Relaxed point defects in C6SH4Br2 (P21/c)

Each is one defect in a periodic cell, named by the atoms that it adds and removes. Nearby atoms may have rearranged, and its site needn't be the most stable one. Unless it was free, the lattice is the bulk crystal's, which may come from another functional.

Br in place of one C atom (Br25C71H48S12, charge +3), relaxed in r2SCAN+rVV10:
156
Lattice="0 -11.7668 0 -12.2536 0 -0.5214 0.5947 0 -15.4606" pbc="T T T"
C -9.703 -4.409 -15.859
C -7.58 -11.121 -15.783
C -7.44 -7.203 -15.8
C -7.525 -3.335 -15.77
C -9.684 -0.574 -15.802
C -3.609 -4.43 -15.58
C -3.734 -0.785 -15.591
C -1.399 -3.39 -15.517
C -1.418 -11.562 -15.277
H -4.495 -8.741 -15.182
H -4.443 -4.901 -15.069
H -4.52 -1.377 -15.108
H -0.527 -7.021 -15.033
H -0.527 -3.056 -14.963
C -2.51 -7.901 -14.946
C -2.495 -3.972 -14.859
C -2.627 -0.374 -14.783
H -0.571 -11.473 -14.591
C -9.612 -8.364 -14.54
C -9.656 -4.524 -14.477
C -7.539 -11.265 -14.403
C -7.483 -7.342 -14.422
C -7.542 -3.471 -14.393
C -9.61 -0.65 -14.422
C -8.553 -7.933 -13.756
Br -11.103 -9.175 -13.674
C -8.591 -4.072 -13.709
C -8.55 -0.135 -13.69
Br -11.134 -5.307 -13.568
Br -11.057 -1.45 -13.47
Br -6.058 -10.577 -13.446
Br -6.042 -6.7 -13.376
Br -6.092 -2.797 -13.37
S -2.577 -8.096 -13.208
S -2.546 -4.134 -13.12
S -2.846 -0.673 -13.122
H -1.302 -7.745 -12.955
H -1.244 -3.856 -12.899
H -8.554 -8.042 -12.678
H -1.638 -0.231 -12.693
H -8.578 -4.177 -12.631
H -8.503 -0.221 -12.61
H -2.897 -9.967 -11.192
H -2.849 -6.162 -11.039
H -2.869 -2.367 -10.966
H -10.009 -9.416 -10.819
H -10.059 -5.624 -10.788
H -9.967 -1.645 -10.768
S -8.836 -10.018 -10.558
Br -0.305 -11.176 -10.458
S -8.838 -6.129 -10.543
S -8.785 -2.227 -10.508
Br -5.353 -8.685 -10.277
Br -5.35 -4.799 -10.305
Br -5.343 -0.919 -10.289
C -2.833 -9.935 -10.11
Br -0.265 -7.228 -10.105
C -2.828 -6.034 -9.963
Br -0.258 -3.341 -10.038
C -2.832 -2.173 -9.901
C -1.722 -10.431 -9.443
C -3.859 -9.372 -9.359
C -3.887 -5.438 -9.286
C -3.891 -1.543 -9.256
C -1.749 -6.454 -9.198
C -1.736 -2.565 -9.144
C -8.9 -9.861 -8.817
C -8.888 -5.961 -8.803
C -8.853 -2.048 -8.77
H -10.839 -8.889 -8.716
H -10.832 -5 -8.69
H -10.783 -1.059 -8.7
H -6.968 -10.814 -8.594
H -6.953 -6.909 -8.592
H -6.934 -3.025 -8.524
C -9.992 -9.277 -8.159
C -1.614 -10.403 -8.06
C -7.806 -10.347 -8.088
C -7.786 -6.439 -8.082
C -9.974 -5.372 -8.141
C -9.944 -1.443 -8.13
C -3.804 -9.313 -7.97
C -7.767 -2.535 -8.029
C -3.898 -5.278 -7.91
C -3.895 -1.341 -7.883
C -1.697 -6.314 -7.819
C -1.679 -2.376 -7.768
H -0.742 -10.812 -7.558
C -2.679 -9.85 -7.351
H -4.606 -8.864 -7.394
H -4.74 -4.807 -7.413
H -4.732 -0.854 -7.392
H -0.833 -6.655 -7.258
C -2.794 -5.726 -7.176
H -0.815 -2.7 -7.195
C -2.777 -1.763 -7.168
C -9.946 -9.187 -6.778
C -9.914 -5.265 -6.761
C -9.904 -1.34 -6.75
C -7.826 -10.225 -6.71
C -7.79 -6.311 -6.704
C -7.79 -2.395 -6.653
C -8.88 -9.643 -6.015
C -8.84 -5.718 -6.008
C -8.849 -1.798 -5.977
Br -11.42 -8.402 -5.852
Br -11.385 -4.48 -5.835
Br -11.378 -0.529 -5.841
Br -6.367 -10.896 -5.69
Br -6.318 -6.966 -5.706
S -2.67 -9.899 -5.577
Br -6.346 -3.064 -5.619
H -2.688 -11.598 -5.448
H -1.324 -9.778 -5.398
S -2.859 -5.536 -5.429
S -2.798 -1.477 -5.415
H -1.559 -5.801 -5.194
H -1.467 -1.627 -5.191
H -8.864 -9.547 -4.937
H -8.814 -5.618 -4.929
H -8.845 -1.705 -4.899
H -3.135 -7.498 -3.362
H -3.149 -3.625 -3.267
H -10.281 -7.905 -3.103
H -10.309 -4.211 -3.075
H -9.945 -0.829 -3.037
S -9.311 -11.439 -2.764
S -9.019 -7.521 -2.838
S -9.149 -3.599 -2.785
Br -5.674 -8.798 -2.621
Br -5.822 -1.097 -2.592
Br -5.659 -4.914 -2.521
Br -3.217 -11.197 -2.354
Br -0.528 -6.487 -2.418
Br -0.579 -2.508 -2.373
C -3.117 -7.629 -2.285
C -3.135 -3.706 -2.186
Br -0.209 -10.546 -1.841
C -4.201 -8.171 -1.599
C -2.03 -7.227 -1.515
C -4.198 -4.292 -1.498
C -2.05 -3.275 -1.437
C -4.507 -0.563 -1.443
C -1.776 -11.124 -1.067
C -9.121 -7.663 -1.093
C -9.251 -11.677 -1.019
H -11.087 -8.568 -1.028
H -11.148 -4.785 -0.958
C -9.212 -3.809 -1.045
H -11.106 -1.026 -0.878
H -7.39 -10.587 -0.85
H -7.187 -6.729 -0.822
H -7.282 -2.865 -0.809
C -10.23 -8.232 -0.458
C -4.224 -8.317 -0.221
C -1.991 -7.35 -0.134

Br in place of one C atom (Br25C71H48S12, charge -1), loosely relaxed in r2SCAN+rVV10:
156
Lattice="0 -11.7668 0 -12.2536 0 -0.5214 0.5947 0 -15.4606" pbc="T T T"
C -7.462 -11.23 -15.751
C -9.523 -0.75 -15.743
C -4.103 -0.747 -15.483
Br -0.332 -11.713 -15.301
H -4.534 -8.724 -15.181
H -4.368 -4.868 -15.128
H -4.966 -1.279 -15.111
H -0.633 -6.875 -15.026
H -0.476 -2.991 -15.043
C -2.599 -7.783 -14.94
C -2.428 -3.923 -14.925
C -3.117 -0.177 -14.755
C -7.672 -7.448 -14.636
C -9.688 -4.612 -14.56
C -9.788 -8.514 -14.531
C -7.454 -11.294 -14.367
C -7.548 -3.598 -14.432
C -9.485 -0.746 -14.356
C -8.691 -7.99 -13.863
C -8.645 -4.143 -13.778
Br -6.167 -6.731 -13.723
Br -11.215 -5.317 -13.671
C -8.455 -0.156 -13.641
Br -11.2 -9.205 -13.46
Br -6.06 -10.48 -13.382
Br -6.121 -2.951 -13.363
Br -10.871 -1.573 -13.339
S -2.712 -7.88 -13.192
S -2.496 -4.008 -13.175
H -1.618 -11.661 -13.052
S -2.964 -0.07 -13.037
H -1.489 -7.386 -12.928
H -1.356 -3.342 -12.942
H -8.624 -7.998 -12.782
H -8.681 -4.188 -12.697
H -8.429 -0.19 -12.56
H -2.753 -6.021 -11.085
H -2.616 -9.962 -10.965
H -9.738 -9.57 -11.038
H -2.802 -2.153 -11.004
H -9.935 -5.597 -10.889
S -8.536 -10.061 -10.685
H -9.863 -1.672 -10.749
S -8.749 -6.165 -10.613
S -8.699 -2.29 -10.507
Br -5.3 -4.774 -10.35
Br -5.177 -8.684 -10.263
Br -5.315 -0.863 -10.198
Br -0.204 -7.168 -10.142
Br -0.202 -3.269 -10.103
Br -0.102 -11.135 -9.992
C -2.756 -5.954 -10.005
C -2.644 -9.9 -9.884
C -2.767 -2.063 -9.925
C -3.832 -5.399 -9.324
C -3.728 -9.336 -9.221
C -1.695 -6.408 -9.237
C -1.68 -2.496 -9.181
C -3.815 -1.485 -9.217
C -1.603 -10.372 -9.096
C -8.714 -9.869 -8.955
H -10.622 -8.847 -9.011
C -8.817 -5.96 -8.873
H -10.746 -4.97 -8.805
C -8.738 -2.118 -8.765
H -10.65 -1.102 -8.668
H -6.824 -10.854 -8.58
H -6.9 -6.932 -8.618
H -6.821 -3.097 -8.544
C -9.827 -9.244 -8.39
C -9.906 -5.354 -8.236
C -7.685 -10.36 -8.144
C -7.737 -6.448 -8.127
C -9.811 -1.506 -8.11
C -7.652 -2.617 -8.039
C -1.669 -6.324 -7.855
C -3.869 -5.295 -7.944
C -3.788 -9.236 -7.843
C -1.605 -2.38 -7.802
C -3.803 -1.344 -7.839
C -1.602 -10.294 -7.712
H -4.646 -8.784 -7.356
H -4.724 -4.855 -7.443
H -0.817 -6.696 -7.297
H -0.734 -2.736 -7.263
H -4.633 -0.874 -7.321
C -2.773 -5.76 -7.206
H -0.768 -10.675 -7.133
C -2.711 -9.713 -7.08
C -2.685 -1.797 -7.126
C -9.888 -9.126 -7.011
C -9.885 -5.261 -6.853
C -7.801 -10.222 -6.771
C -7.775 -6.331 -6.748
C -7.667 -2.493 -6.66
C -9.771 -1.408 -6.729
C -8.893 -9.61 -6.17
Br -11.405 -8.286 -6.249
C -8.841 -5.741 -6.078
Br -11.381 -4.501 -5.957
C -8.712 -1.893 -5.972
Br -11.175 -0.533 -5.795
Br -6.415 -10.895 -5.666
Br -6.345 -7.019 -5.712
Br -6.197 -3.156 -5.655
S -2.855 -5.602 -5.464
S -2.695 -1.593 -5.387
S -2.845 -9.533 -5.348
H -1.671 -6.176 -5.19
H -1.422 -1.979 -5.181
H -8.967 -9.523 -5.092
H -1.646 -10.036 -4.957
H -8.857 -5.686 -4.997
H -8.7 -1.795 -4.893
H -3.089 -7.676 -3.362
H -3.023 -3.744 -3.346
H -10.584 -8.718 -3.127
H -10.244 -4.362 -3.127
Br -0.178 -10.244 -2.953
S -9.488 -7.912 -2.951
H -10.469 -11.511 -2.892
S -8.989 -3.956 -2.854
Br -5.547 -1.171 -2.777
S -9.126 0 -2.735
Br -5.645 -8.945 -2.612
H -2.74 -11.356 -2.532
Br -5.541 -5.061 -2.547
Br -0.555 -6.504 -2.408
Br -0.459 -2.595 -2.439
C -3.12 -7.709 -2.28
C -3.018 -3.807 -2.265
C -3.239 -11.65 -1.619
C -4.21 -8.238 -1.602
C -4.081 -4.364 -1.563
C -2.067 -7.226 -1.515
C -1.949 -3.332 -1.518
C -4.39 -0.552 -1.433
C -9.444 -7.978 -1.202
H -7.513 -6.996 -1.14
H -11.089 -4.958 -1.063
C -9.13 -4.024 -1.11
C -9.101 -0.084 -0.984
H -11.363 -8.962 -0.943
H -7.288 -10.693 -0.834
H -7.199 -3.084 -0.841
H -10.896 -1.278 -0.822
C -8.322 -7.428 -0.56
C -10.496 -8.527 -0.452
C -10.26 -4.566 -0.484
C -8.062 -3.525 -0.352
C -2.775 -11.26 -0.257
C -4.274 -8.281 -0.218
C -4.113 -4.43 -0.179
H -2.799 -10.174 -0.127
C -2.071 -7.258 -0.128
C -1.919 -3.381 -0.133

Br in place of one C atom (Br25C71H48S12, charge +2, atomic moments summing to 0.6 μB), loosely relaxed in r2SCAN+rVV10:
156
Lattice="0 -11.7668 0 -12.2536 0 -0.5214 0.5947 0 -15.4606" pbc="T T T"
C -9.702 -4.403 -15.865
C -7.537 -11.143 -15.783
C -7.469 -7.206 -15.797
C -7.523 -3.331 -15.779
C -9.648 -0.57 -15.817
C -3.62 -4.489 -15.601
C -3.704 -0.699 -15.571
C -1.42 -3.447 -15.523
C -1.407 -11.463 -15.29
H -4.513 -8.744 -15.166
H -4.457 -4.961 -15.097
H -4.455 -1.332 -15.087
H -0.532 -7.058 -15.027
H -0.555 -3.099 -14.968
C -2.523 -7.918 -14.933
C -2.51 -4.041 -14.871
C -2.619 -0.229 -14.775
H -0.548 -11.395 -14.619
C -9.621 -8.389 -14.527
C -9.652 -4.527 -14.485
C -7.524 -11.272 -14.403
C -7.501 -7.351 -14.419
C -7.536 -3.475 -14.402
C -9.597 -0.644 -14.434
C -8.561 -7.951 -13.748
C -8.584 -4.08 -13.719
C -8.542 -0.132 -13.694
Br -11.108 -9.193 -13.647
Br -11.132 -5.312 -13.582
Br -11.069 -1.43 -13.505
Br -6.062 -10.59 -13.414
Br -6.054 -6.706 -13.382
Br -6.077 -2.812 -13.385
S -2.569 -8.156 -13.202
S -2.557 -4.253 -13.133
S -2.82 -0.466 -13.071
H -1.323 -7.726 -12.943
H -1.303 -3.837 -12.889
H -8.555 -8.059 -12.67
H -1.587 -0.075 -12.697
H -8.567 -4.193 -12.642
H -8.512 -0.219 -12.615
H -2.856 -9.986 -11.162
H -2.848 -6.167 -11.044
H -2.863 -2.339 -10.974
H -9.963 -9.403 -10.835
H -10.048 -5.595 -10.807
H -9.956 -1.603 -10.787
S -8.822 -10.06 -10.559
S -8.853 -6.155 -10.555
S -8.806 -2.246 -10.522
Br -0.249 -11.152 -10.381
Br -5.329 -8.698 -10.269
Br -5.356 -4.814 -10.309
Br -5.357 -0.922 -10.274
C -2.799 -9.938 -10.08
Br -0.259 -7.22 -10.113
C -2.827 -6.038 -9.968
Br -0.248 -3.316 -10.044
C -2.83 -2.159 -9.905
C -1.692 -10.422 -9.395
C -3.837 -9.381 -9.341
C -3.888 -5.443 -9.292
C -3.892 -1.538 -9.255
C -1.747 -6.454 -9.203
C -1.733 -2.551 -9.149
C -8.892 -9.876 -8.819
C -8.899 -5.967 -8.814
C -8.862 -2.051 -8.784
H -10.83 -8.902 -8.731
H -10.836 -4.997 -8.7
H -10.789 -1.058 -8.703
H -6.964 -10.832 -8.582
H -6.968 -6.922 -8.6
H -6.948 -3.032 -8.542
C -9.985 -9.287 -8.169
C -9.979 -5.371 -8.151
C -7.802 -10.36 -8.082
C -7.799 -6.447 -8.091
C -9.947 -1.443 -8.138
C -1.6 -10.39 -8.014
C -3.799 -9.316 -7.951
C -7.778 -2.54 -8.044
C -3.896 -5.281 -7.916
C -3.891 -1.339 -7.881
C -1.694 -6.312 -7.824
C -1.67 -2.365 -7.772
H -0.733 -10.791 -7.497
H -4.614 -8.871 -7.389
H -4.738 -4.811 -7.419
H -4.731 -0.859 -7.389
C -2.675 -9.842 -7.319
H -0.828 -6.651 -7.265
C -2.791 -5.726 -7.182
H -0.803 -2.686 -7.203
C -2.767 -1.753 -7.171
C -9.947 -9.19 -6.788
C -9.916 -5.263 -6.771
C -9.903 -1.339 -6.759
C -7.831 -10.227 -6.705
C -7.802 -6.313 -6.714
C -7.796 -2.398 -6.668
C -8.885 -9.64 -6.016
C -8.845 -5.715 -6.014
C -8.847 -1.795 -5.985
Br -11.426 -8.405 -5.87
Br -11.385 -4.474 -5.841
Br -11.368 -0.536 -5.833
Br -6.377 -10.898 -5.677
Br -6.331 -6.977 -5.717
Br -6.35 -3.072 -5.639
S -2.708 -9.893 -5.54
H -2.717 -11.611 -5.43
S -2.858 -5.533 -5.435
S -2.801 -1.476 -5.41
H -1.366 -9.781 -5.35
H -1.561 -5.798 -5.195
H -1.472 -1.62 -5.182
H -8.877 -9.54 -4.937
H -8.819 -5.613 -4.936
H -8.835 -1.699 -4.908
H -3.183 -7.449 -3.339
H -3.162 -3.659 -3.282
H -10.312 -7.956 -3.084
H -10.327 -4.194 -3.072
H -9.863 -0.863 -3.053
S -9.253 -11.455 -2.783
S -9.066 -7.52 -2.83
S -9.161 -3.587 -2.792
Br -5.719 -8.757 -2.601
Br -5.711 -1.206 -2.617
Br -5.68 -4.96 -2.538
Br -0.55 -6.499 -2.408
Br -0.604 -2.52 -2.363
Br -3.243 -11.099 -2.346
C -3.158 -7.596 -2.265
C -3.15 -3.753 -2.203
Br -0.164 -10.619 -1.926
C -4.24 -8.139 -1.579
C -2.058 -7.222 -1.501
C -4.21 -4.341 -1.518
C -2.075 -3.32 -1.442
C -4.508 -0.498 -1.423
C -1.761 -11.05 -1.091
C -9.149 -7.676 -1.084
C -9.211 -3.803 -1.052
C -9.209 -11.679 -1.032
H -11.1 -8.612 -1.011
H -11.151 -4.77 -0.963
H -11.072 -1.012 -0.899
H -7.332 -10.628 -0.845
H -7.224 -6.721 -0.823
H -7.282 -2.855 -0.817
C -10.246 -8.26 -0.445
C -4.247 -8.311 -0.205
C -2.005 -7.368 -0.123

Br in place of one C atom (Br25C71H48S12, charge -2, atomic moments summing to 0.6 μB), loosely relaxed in r2SCAN+rVV10:
156
Lattice="0 -11.7668 0 -12.2536 0 -0.5214 0.5947 0 -15.4606" pbc="T T T"
C -9.96 -8.641 -15.865
C -7.326 -11.246 -15.671
C -9.289 -0.907 -15.585
C -4.097 -0.903 -15.502
Br 0.078 -0.036 -15.268
H -4.618 -8.63 -15.239
H -4.328 -4.873 -15.119
H -0.502 -2.856 -15.133
C -2.67 -7.731 -14.978
H -0.678 -6.882 -15.045
C -2.411 -3.878 -14.964
H -4.706 -1.656 -15.031
C -3.14 -0.098 -14.914
C -7.735 -7.526 -14.619
C -9.712 -4.69 -14.609
C -9.835 -8.609 -14.484
C -7.562 -3.722 -14.438
C -7.266 -11.316 -14.288
C -9.229 -0.867 -14.204
C -8.735 -8.074 -13.829
Br -11.273 -5.341 -13.751
C -8.67 -4.261 -13.804
Br -6.24 -6.768 -13.722
H -1.346 -11.68 -13.545
C -8.213 -0.219 -13.525
Br -5.874 -10.44 -13.352
Br -11.235 -9.277 -13.38
Br -6.156 -3.094 -13.331
S -2.795 -7.828 -13.229
S -2.423 -3.963 -13.212
Br -10.619 -1.666 -13.179
S -2.685 -0.068 -13.234
H -1.511 -7.527 -12.965
H -1.522 -2.978 -13.022
H -8.659 -8.074 -12.75
H -8.721 -4.315 -12.725
H -8.158 -0.242 -12.445
H -2.764 -6.094 -11.093
H -9.716 -9.679 -11.05
H -2.804 -2.201 -11.009
H -2.614 -10.114 -10.947
H -9.987 -5.627 -10.922
S -8.487 -10.088 -10.683
S -8.797 -6.188 -10.649
H -9.852 -1.599 -10.611
Br -5.298 -4.823 -10.395
S -8.752 -2.334 -10.404
Br -5.138 -8.727 -10.275
Br -5.318 -0.901 -10.279
Br -0.227 -7.221 -10.136
Br -0.22 -3.291 -10.057
C -2.765 -5.997 -10.015
Br -0.091 -11.216 -9.942
C -2.627 -9.982 -9.871
C -2.783 -2.092 -9.931
C -3.837 -5.419 -9.348
C -3.84 -1.496 -9.252
C -3.694 -9.37 -9.223
C -1.705 -6.433 -9.236
C -1.704 -2.502 -9.162
C -1.585 -10.418 -9.061
C -8.679 -9.876 -8.956
H -10.587 -8.855 -9.031
C -8.846 -5.959 -8.911
H -10.769 -4.96 -8.829
H -6.931 -6.94 -8.672
C -8.724 -2.135 -8.668
H -6.795 -10.863 -8.564
H -6.814 -3.135 -8.5
H -10.62 -1.098 -8.523
C -9.793 -9.243 -8.403
C -9.924 -5.342 -8.267
C -7.759 -6.444 -8.176
C -7.653 -10.357 -8.136
C -3.866 -5.27 -7.973
C -7.624 -2.643 -7.972
C -9.769 -1.504 -7.986
C -3.743 -9.203 -7.852
C -1.671 -6.304 -7.857
C -3.839 -1.306 -7.881
C -1.642 -2.335 -7.788
C -1.57 -10.274 -7.681
H -4.718 -4.812 -7.482
H -4.59 -8.716 -7.381
H -4.672 -0.816 -7.387
H -0.819 -6.663 -7.291
C -2.769 -5.712 -7.224
H -0.773 -2.669 -7.229
H -0.732 -10.63 -7.091
C -2.668 -9.652 -7.07
C -2.724 -1.723 -7.141
C -9.854 -9.102 -7.026
C -9.887 -5.236 -6.886
C -7.772 -10.198 -6.765
C -7.78 -6.312 -6.798
C -7.601 -2.511 -6.595
C -9.691 -1.392 -6.607
Br -11.37 -8.264 -6.263
C -8.863 -9.574 -6.174
C -8.834 -5.712 -6.119
Br -11.369 -4.464 -5.977
C -8.615 -1.888 -5.881
Br -6.35 -6.999 -5.767
Br -6.397 -10.861 -5.641
Br -6.122 -3.2 -5.636
Br -11.058 -0.476 -5.645
S -2.841 -5.472 -5.491
S -2.802 -9.357 -5.357
S -2.746 -1.427 -5.415
H -1.69 -6.093 -5.183
H -1.467 -1.766 -5.174
H -8.94 -9.474 -5.097
H -8.839 -5.647 -5.038
H -1.635 -9.9 -4.863
H -8.569 -1.778 -4.803
H -3.157 -7.55 -3.397
H -3.106 -3.694 -3.379
H -10.269 -4.234 -3.155
Br -0.291 -10.268 -3.057
H -10.69 -8.804 -3.103
S -9.592 -7.991 -2.915
S -8.977 -3.98 -2.879
H -3.494 -10.921 -2.674
Br -5.75 -8.767 -2.665
Br -5.799 -1.331 -2.706
H -10.49 -11.613 -2.605
S -9.141 -0.024 -2.608
Br -5.578 -5.057 -2.527
Br -0.526 -2.539 -2.543
Br -0.59 -6.49 -2.419
C -3.187 -7.607 -2.317
C -3.07 -3.765 -2.3
C -3.716 -11.348 -1.708
C -4.291 -8.113 -1.646
C -4.102 -4.348 -1.575
C -1.993 -3.268 -1.578
C -2.12 -7.179 -1.54
C -4.665 -0.573 -1.424
C -9.523 -8.073 -1.17
H -7.615 -7.05 -1.131
H -11.104 -4.974 -1.127
C -9.125 -4.089 -1.134
H -11.415 -9.112 -0.875
C -8.955 -0.161 -0.857
H -7.201 -10.664 -0.775
H -7.194 -3.166 -0.822
H -10.66 -1.459 -0.633
C -3.149 -11.007 -0.491
C -8.404 -7.502 -0.54
C -10.271 -4.619 -0.53
C -8.059 -3.625 -0.355
H -2.467 -10.195 -0.309
C -4.354 -8.186 -0.266
C -2.126 -7.231 -0.155
C -4.095 -4.42 -0.192
C -1.934 -3.306 -0.194

Br in place of one H atom (Br25C72H47S12, charge -2), loosely relaxed in r2SCAN+rVV10:
156
Lattice="0 -11.7668 0 -12.2536 0 -0.5214 0.5947 0 -15.4606" pbc="T T T"
C -9.73 -4.51 -15.875
C -7.427 -11.243 -15.79
C -9.607 -0.54 -15.826
C -9.757 -8.378 -15.685
C -7.503 -3.542 -15.742
C -1.464 -7.293 -15.527
C -1.417 -3.3 -15.537
H -4.437 -8.918 -15.157
H -4.34 -5.036 -15.217
H -4.732 -1.463 -15.221
C -2.896 -0.315 -15.163
Br -0.368 -10.655 -15.078
H -0.616 -6.927 -14.959
H -0.6 -2.892 -14.952
C -2.541 -7.918 -14.894
C -2.474 -3.982 -14.926
C -7.443 -7.4 -14.48
C -9.73 -4.604 -14.493
C -7.418 -11.362 -14.412
C -7.572 -3.642 -14.364
C -9.546 -0.633 -14.444
C -9.57 -8.419 -14.312
C -8.43 -7.955 -13.679
C -8.668 -4.183 -13.707
C -8.461 -0.182 -13.707
Br -5.896 -6.735 -13.599
Br -11.273 -5.294 -13.62
Br -10.996 -1.422 -13.484
Br -5.931 -10.719 -13.424
S -2.716 -0.552 -13.407
H -1.573 -11.597 -13.349
Br -6.129 -2.986 -13.327
Br -10.93 -9.109 -13.175
S -2.519 -4.277 -13.196
S -2.593 -8.137 -13.15
H -1.284 -7.907 -12.922
H -1.591 -3.37 -12.871
H -8.307 -8.018 -12.606
H -8.699 -4.257 -12.628
H -8.424 -0.289 -12.63
H -9.483 -9.691 -11.05
H -2.767 -6.166 -11.035
H -2.808 -2.23 -11.035
H -2.638 -10.099 -10.836
H -9.971 -5.711 -10.836
H -9.943 -1.654 -10.834
S -8.34 -10.249 -10.612
S -8.817 -2.336 -10.584
S -8.756 -6.206 -10.538
Br -5.306 -4.852 -10.345
Br -5.304 -0.889 -10.296
Br -5.154 -8.748 -10.118
Br -0.205 -7.22 -10.052
Br -0.217 -3.31 -10.108
C -2.765 -6.031 -9.96
C -2.78 -2.111 -9.959
Br -0.079 -11.165 -9.904
C -2.631 -9.978 -9.758
C -3.839 -5.447 -9.301
C -3.83 -1.508 -9.276
C -1.7 -6.44 -9.174
C -1.694 -2.523 -9.201
C -3.692 -9.383 -9.087
H -10.469 -8.911 -9.075
C -1.565 -10.409 -8.982
C -8.584 -9.961 -8.902
C -8.832 -5.946 -8.804
H -10.744 -4.927 -8.762
C -8.808 -2.115 -8.846
H -6.893 -3.104 -8.67
H -10.713 -1.092 -8.702
H -6.936 -6.952 -8.523
H -6.731 -10.962 -8.414
C -9.704 -9.29 -8.407
C -9.909 -5.307 -8.183
C -9.856 -1.488 -8.167
C -7.702 -2.609 -8.145
C -7.596 -10.432 -8.032
C -7.761 -6.432 -8.046
C -3.873 -5.288 -7.926
C -3.818 -1.324 -7.904
C -1.668 -6.29 -7.798
C -1.626 -2.366 -7.826
C -3.715 -9.235 -7.711
C -1.529 -10.286 -7.601
H -4.732 -4.835 -7.445
H -4.643 -0.829 -7.402
H -0.756 -2.706 -7.273
H -4.559 -8.763 -7.219
H -0.808 -6.623 -7.23
C -2.775 -5.714 -7.167
C -2.704 -1.759 -7.171
H -0.675 -10.64 -7.035
C -2.622 -9.689 -6.953
C -9.809 -9.105 -7.037
C -9.888 -5.182 -6.802
C -7.672 -2.467 -6.769
C -9.766 -1.365 -6.788
C -7.755 -10.224 -6.672
C -7.795 -6.278 -6.671
Br -11.342 -8.203 -6.388
C -8.854 -9.562 -6.137
C -8.688 -1.844 -6.056
C -8.85 -5.655 -6.014
Br -11.393 -4.408 -5.929
Br -6.186 -3.152 -5.809
Br -11.133 -0.46 -5.821
Br -6.379 -6.984 -5.631
Br -6.413 -10.881 -5.505
S -2.853 -5.48 -5.434
S -2.729 -1.484 -5.443
S -2.734 -9.463 -5.222
H -1.443 -1.81 -5.206
H -8.973 -9.421 -5.068
H -1.708 -6.109 -5.124
H -8.638 -1.722 -4.979
H -8.868 -5.572 -4.934
H -1.54 -9.967 -4.808
H -4.129 -11.564 -3.526
Br -12.137 -9.999 -3.495
H -3.172 -7.477 -3.289
H -3.095 -3.475 -3.315
H -10.51 -8.554 -2.96
H -10.374 -4.126 -3.038
H -10.449 -11.201 -2.948
S -9.13 -11.61 -2.793
S -9.088 -3.813 -2.784
S -9.427 -7.699 -2.749
Br -5.693 -8.817 -2.565
Br -5.511 -5.068 -2.628
Br -6.271 -1.519 -2.584
C -3.901 -11.709 -2.469
Br -0.626 -6.334 -2.329
Br -0.605 -2.256 -2.314
C -3.163 -7.596 -2.213
C -3.084 -3.624 -2.242
C -2.792 -11.142 -1.854
C -4.764 -0.696 -1.694
C -4.104 -4.314 -1.6
C -4.217 -8.206 -1.549
C -2.05 -3.138 -1.452
C -2.098 -7.156 -1.445
C -9.118 -11.733 -1.048
C -9.319 -7.831 -1.007
H -7.368 -6.89 -1
H -11.175 -4.855 -0.992
C -9.191 -3.976 -1.04
H -7.198 -10.775 -0.856
H -11.064 -0.909 -0.907
H -7.234 -3.102 -0.765
H -11.255 -8.766 -0.687
C -2.623 -11.375 -0.538
C -8.157 -7.323 -0.396
C -4.61 -0.883 -0.33
C -4.219 -8.389 -0.178
C -4.122 -4.496 -0.227
